Relaxed structures: In0.5625Ga0.4375As/Al0.0625Ga0.9375As0.25Sb0.75 on InP(001)

Each layer is strained to the substrate's lattice, and an alloy is one quasirandom cell.

A superlattice of the two layers (Al2As31Ga33In13Sb17), relaxed in r2SCAN:
96
Lattice="8.3226 0 0 0 8.3226 0 0 0 36.0106" pbc="T T T"
Ga 4.154 4.26 0.703
In 4.159 8.217 0.745
In 0 4.182 0.787
In 8.317 8.293 0.846
As 6.127 4.184 2.229
As 2.192 4.267 2.199
As 2.104 8.215 2.368
As 6.209 8.316 2.401
In 2.115 2.135 3.736
Ga 6.194 2.144 3.691
Ga 2.099 6.181 3.724
Ga 6.219 6.191 3.701
As 8.2 2.187 5.139
As 4.167 6.15 5.096
As 8.312 6.137 5.06
As 4.277 2.179 5.212
Ga 4.199 4.204 6.599
Ga 8.279 4.193 6.574
In 4.2 8.288 6.615
In 8.276 8.295 6.596
As 2.076 4.167 7.903
As 6.244 4.266 8.022
As 2.083 0.013 8.116
As 6.231 8.222 8.234
In 6.227 2.145 9.599
In 2.106 2.158 9.602
In 2.102 6.183 9.591
Ga 6.231 6.18 9.586
As 8.213 6.211 11.012
As 0.001 2.097 11.138
As 4.282 6.127 11.101
As 4.174 2.204 11.226
In 4.217 8.29 12.62
In 8.267 8.275 12.621
Ga 4.22 4.205 12.66
In 8.276 4.198 12.664
As 2.182 4.28 14.042
As 2.08 8.206 14.113
As 6.154 4.165 14.227
As 6.243 0.006 14.292
In 2.088 2.104 15.507
Ga 2.11 6.219 15.538
Ga 6.228 2.101 15.647
Ga 6.226 6.23 15.626
As 0.046 6.22 16.94
As 4.127 6.24 16.98
As 4.202 2.084 17.051
As 8.276 2.108 17.057
Al 0.098 8.287 18.337
Ga 0.07 4.208 18.403
Ga 4.099 4.179 18.38
Ga 4.089 8.307 18.364
As 2.099 4.182 19.821
As 2.092 8.303 19.804
Sb 6.241 8.272 19.845
Sb 6.228 4.202 19.916
Ga 2.084 2.08 21.165
Ga 2.145 6.244 21.261
Ga 6.243 2.044 21.37
Ga 6.129 6.273 21.503
Sb 0.058 2.053 22.842
Sb 4.105 2.064 22.836
Sb 0.041 6.263 22.865
As 4.078 6.271 22.857
Ga 4.129 4.258 24.287
Ga 0.012 4.154 24.376
Ga 4.052 8.243 24.38
Ga 0.113 8.321 24.467
Sb 2.093 4.17 25.909
Sb 6.215 4.176 25.904
As 2.1 8.305 25.905
Sb 6.228 8.306 25.912
Ga 2.094 1.978 27.357
Ga 2.08 6.336 27.378
Ga 6.23 2.078 27.49
Ga 6.246 6.241 27.515
Sb 0.055 2.05 29.019
Sb 4.107 2.057 29.008
Sb 0.057 6.271 29.026
Sb 4.109 6.258 29.013
Ga 4.072 0 30.604
Ga 0.128 4.171 30.583
Ga 4.042 4.154 30.562
Al 0.119 8.31 30.683
Sb 6.228 4.165 32.027
As 2.105 4.172 32.075
As 2.137 8.303 32.117
Sb 6.202 8.306 32.112
Ga 2.12 2.092 33.456
Ga 2.185 6.221 33.541
Ga 6.226 2.101 33.615
Ga 6.104 6.206 33.658
Sb 0.004 6.252 35.01
Sb 0.051 2.062 35.055
Sb 4.129 2.158 35.145
As 4.129 6.154 35.114
